Relaxed surfaces of Na4WO5 (P-1)

Miller indices refer to the conventional cell with roughly a = 5.6 Å, b = 5.6 Å, c = 8.4 Å, alpha = 101.4°, beta = 109.2°, gamma = 102.0°. A slab's termination, or an adsorbate's site, needn't be the most stable one. Unless it was free, the lattice is the bulk crystal's, which may come from another functional.

A (001) slab with H2O added as an adsorbate (2 H, 16 Na, 21 O and 4 W atoms), relaxed in r2SCAN with the first 13 atoms held:
43
Lattice="7.0962 0 0 0.0356 8.7832 0 0 0 22.4398" pbc="T T F"
Na 0.063 2.062 6.433
O 5.734 6.447 6.896
Na 4.171 1.156 7.049
O 2.131 1.976 6.998
Na 0.738 5.674 7.007
O 2.699 4.752 7.533
O 6.254 0.387 7.558
Na 4.979 4.552 7.781
Na 1.546 0.052 8.001
O 0.3 3.625 8.04
O 3.908 8.1 8.179
W 5.699 7.534 8.325
W 2.179 3.235 8.372
O 3.994 2.719 8.732
O 0.441 7.104 8.785
Na 2.824 6.367 9.193
Na 6.319 1.93 9.266
O 5.095 6.113 9.635
O 1.525 1.711 9.73
Na 0.023 5.112 9.927
Na 3.594 0.733 10.003
O 2.088 4.147 10.175
O 5.65 8.521 10.343
Na 4.397 3.942 10.652
Na 0.821 8.257 10.766
O 6.743 3.164 11.173
O 3.21 7.521 11.183
W 1.45 2.615 11.558
W 5.053 7.087 11.619
O 3.31 2.187 11.803
O 6.842 6.542 11.791
Na 2.12 5.768 11.995
Na 5.714 1.359 12.072
O 0.897 1.106 12.391
O 4.475 5.459 12.39
Na 2.848 0.189 12.932
Na 6.564 4.664 12.911
O 1.542 3.841 12.95
O 5.016 8.212 13.067
Na 3.662 3.56 13.548
H 5.008 0.679 14.032
O 4.957 1.61 14.446
H 5.652 1.601 15.11

A (001) slab with H2O added as an adsorbate (2 H, 16 Na, 21 O and 4 W atoms), relaxed in r2SCAN with the first 13 atoms held:
43
Lattice="7.0962 0 0 0.0356 8.7832 0 0 0 22.4398" pbc="T T F"
Na 0.063 2.062 6.433
O 5.734 6.447 6.896
Na 4.171 1.156 7.049
O 2.131 1.976 6.998
Na 0.738 5.674 7.007
O 2.699 4.752 7.533
O 6.254 0.387 7.558
Na 4.979 4.552 7.781
Na 1.546 0.052 8.001
O 0.3 3.625 8.04
O 3.908 8.1 8.179
W 5.699 7.534 8.325
W 2.179 3.235 8.372
O 3.999 2.708 8.716
O 0.418 7.058 8.814
Na 2.756 6.344 9.191
Na 6.318 1.895 9.308
O 1.53 1.699 9.73
O 5.04 6.012 9.661
Na 7.108 5.02 9.959
Na 3.62 0.762 10.067
O 2.084 4.145 10.156
O 5.634 8.408 10.248
Na 4.378 3.78 10.696
Na 0.755 8.292 10.827
O 6.712 3.104 11.16
O 3.219 7.579 11.267
W 4.997 6.901 11.429
W 1.411 2.588 11.589
O 3.265 2.185 11.849
O 6.766 6.53 11.889
Na 2.021 5.798 12.026
O 4.373 5.402 12.269
O 0.887 1.08 12.449
Na 5.694 1.568 12.623
O 1.475 3.864 12.905
Na 2.93 0.27 13.048
Na 6.422 4.504 13.136
O 5.031 8.159 13.058
H 5.865 8.003 13.51
Na 3.528 3.679 13.68
O 5.388 2.939 14.395
H 5.807 2.703 15.221

A (001) slab with NH3 added as an adsorbate (3 H, 1 N, 16 Na, 20 O and 4 W atoms), relaxed in r2SCAN with the first 13 atoms held:
44
Lattice="7.0962 0 0 0.0356 8.7832 0 0 0 22.4398" pbc="T T F"
Na 0.063 2.062 6.433
O 5.734 6.447 6.896
Na 4.171 1.156 7.049
O 2.131 1.976 6.998
Na 0.738 5.674 7.007
O 2.699 4.752 7.533
O 6.254 0.387 7.558
Na 4.979 4.552 7.781
Na 1.546 0.052 8.001
O 0.3 3.625 8.04
O 3.908 8.1 8.179
W 5.699 7.534 8.325
W 2.179 3.235 8.372
O 3.99 2.72 8.74
O 0.446 7.109 8.785
Na 2.827 6.376 9.193
Na 6.32 1.924 9.268
O 5.097 6.113 9.611
O 1.529 1.713 9.75
Na 0.02 5.124 9.929
Na 3.591 0.735 10.001
O 2.085 4.148 10.185
O 5.65 8.533 10.337
Na 4.397 3.969 10.644
Na 0.815 8.265 10.772
O 6.744 3.165 11.176
O 3.202 7.538 11.173
W 1.445 2.628 11.562
W 5.049 7.116 11.632
O 3.311 2.205 11.842
O 6.834 6.542 11.79
Na 2.093 5.788 11.99
Na 5.662 1.36 12.067
O 0.888 1.127 12.424
O 4.452 5.486 12.383
Na 2.863 0.187 12.916
Na 6.519 4.67 12.916
O 1.517 3.845 12.977
O 5.018 8.232 13.052
Na 3.692 3.679 13.505
H 6.878 2.392 14.063
H 5.677 1.415 14.512
N 5.946 2.399 14.49
H 6.095 2.661 15.459

A (001) slab with NH3 added as an adsorbate (3 H, 1 N, 16 Na, 20 O and 4 W atoms), relaxed in r2SCAN with the first 13 atoms held:
44
Lattice="7.0962 0 0 0.0356 8.7832 0 0 0 22.4398" pbc="T T F"
Na 0.063 2.062 6.433
O 5.734 6.447 6.896
Na 4.171 1.156 7.049
O 2.131 1.976 6.998
Na 0.738 5.674 7.007
O 2.699 4.752 7.533
O 6.254 0.387 7.558
Na 4.979 4.552 7.781
Na 1.546 0.052 8.001
O 0.3 3.625 8.04
O 3.908 8.1 8.179
W 5.699 7.534 8.325
W 2.179 3.235 8.372
O 4 2.708 8.713
O 0.418 7.063 8.815
Na 2.759 6.342 9.197
Na 6.32 1.895 9.312
O 1.529 1.701 9.729
O 5.047 6.017 9.655
Na 7.112 5.023 9.962
Na 3.615 0.757 10.059
O 2.088 4.145 10.157
O 5.634 8.415 10.257
Na 4.383 3.778 10.686
Na 0.762 8.288 10.83
O 6.721 3.109 11.173
O 3.22 7.572 11.261
W 5.001 6.903 11.431
W 1.416 2.585 11.594
O 3.272 2.166 11.837
O 6.772 6.53 11.885
Na 2.035 5.791 12.043
O 4.381 5.39 12.249
O 0.884 1.079 12.451
Na 5.664 1.531 12.582
O 1.504 3.85 12.921
Na 2.921 0.255 13.061
Na 6.446 4.559 13.147
O 5.011 8.135 13.072
Na 3.613 3.649 13.63
H 5.815 7.985 13.577
N 5.53 2.887 14.557
H 6.496 2.6 14.719
H 5.153 2.823 15.502

A (001) slab with NH3 added as an adsorbate (3 H, 1 N, 16 Na, 20 O and 4 W atoms), relaxed in r2SCAN with the first 13 atoms held:
44
Lattice="7.0962 0 0 0.0356 8.7832 0 0 0 22.4398" pbc="T T F"
Na 0.063 2.062 6.433
O 5.734 6.447 6.896
Na 4.171 1.156 7.049
O 2.131 1.976 6.998
Na 0.738 5.674 7.007
O 2.699 4.752 7.533
O 6.254 0.387 7.558
Na 4.979 4.552 7.781
Na 1.546 0.052 8.001
O 0.3 3.625 8.04
O 3.908 8.1 8.179
W 5.699 7.534 8.325
W 2.179 3.235 8.372
O 3.99 2.72 8.74
O 0.446 7.109 8.785
Na 2.826 6.376 9.193
Na 6.32 1.925 9.267
O 5.097 6.112 9.613
O 1.528 1.713 9.749
Na 0.02 5.124 9.928
Na 3.59 0.734 10.001
O 2.085 4.147 10.184
O 5.65 8.531 10.336
Na 4.395 3.969 10.644
Na 0.814 8.265 10.774
O 6.743 3.165 11.175
O 3.202 7.536 11.173
W 1.444 2.629 11.562
W 5.05 7.113 11.632
O 3.31 2.201 11.838
O 6.835 6.539 11.791
Na 2.093 5.789 11.989
Na 5.659 1.357 12.053
O 0.883 1.13 12.427
O 4.452 5.484 12.385
Na 2.861 0.187 12.915
Na 6.52 4.662 12.923
O 1.523 3.848 12.97
O 5.019 8.232 13.051
Na 3.692 3.673 13.503
H 6.84 2.314 14.063
H 5.606 1.372 14.482
N 5.906 2.349 14.484
H 6.058 2.582 15.459

A (001) slab (16 Na, 20 O and 4 W atoms), relaxed in r2SCAN with the first 13 atoms held:
40
Lattice="7.0962 0 0 0.0356 8.7832 0 0 0 22.4398" pbc="T T F"
Na 0.063 2.062 6.433
O 5.734 6.447 6.896
Na 4.171 1.156 7.049
O 2.131 1.976 6.998
Na 0.738 5.674 7.007
O 2.699 4.752 7.533
O 6.254 0.387 7.558
Na 4.979 4.552 7.781
Na 1.546 0.052 8.001
O 0.3 3.625 8.04
O 3.908 8.1 8.179
W 5.699 7.534 8.325
W 2.179 3.235 8.372
O 3.988 2.719 8.743
O 0.446 7.106 8.783
Na 2.827 6.375 9.18
Na 6.314 1.915 9.281
O 5.093 6.106 9.603
O 1.535 1.715 9.759
Na 7.107 5.109 9.917
Na 3.602 0.747 10.023
O 2.078 4.142 10.183
O 5.651 8.533 10.338
Na 4.395 3.943 10.659
Na 0.82 8.264 10.761
O 6.721 3.138 11.199
O 3.202 7.533 11.159
W 1.434 2.621 11.57
W 5.046 7.106 11.616
O 6.836 6.539 11.762
O 3.314 2.23 11.901
Na 2.067 5.804 11.941
Na 5.729 1.305 12.158
O 0.913 1.105 12.408
O 4.454 5.47 12.384
Na 2.874 0.182 12.934
O 1.481 3.881 12.943
Na 6.538 4.701 12.893
O 5.01 8.192 13.045
Na 3.549 3.795 13.508
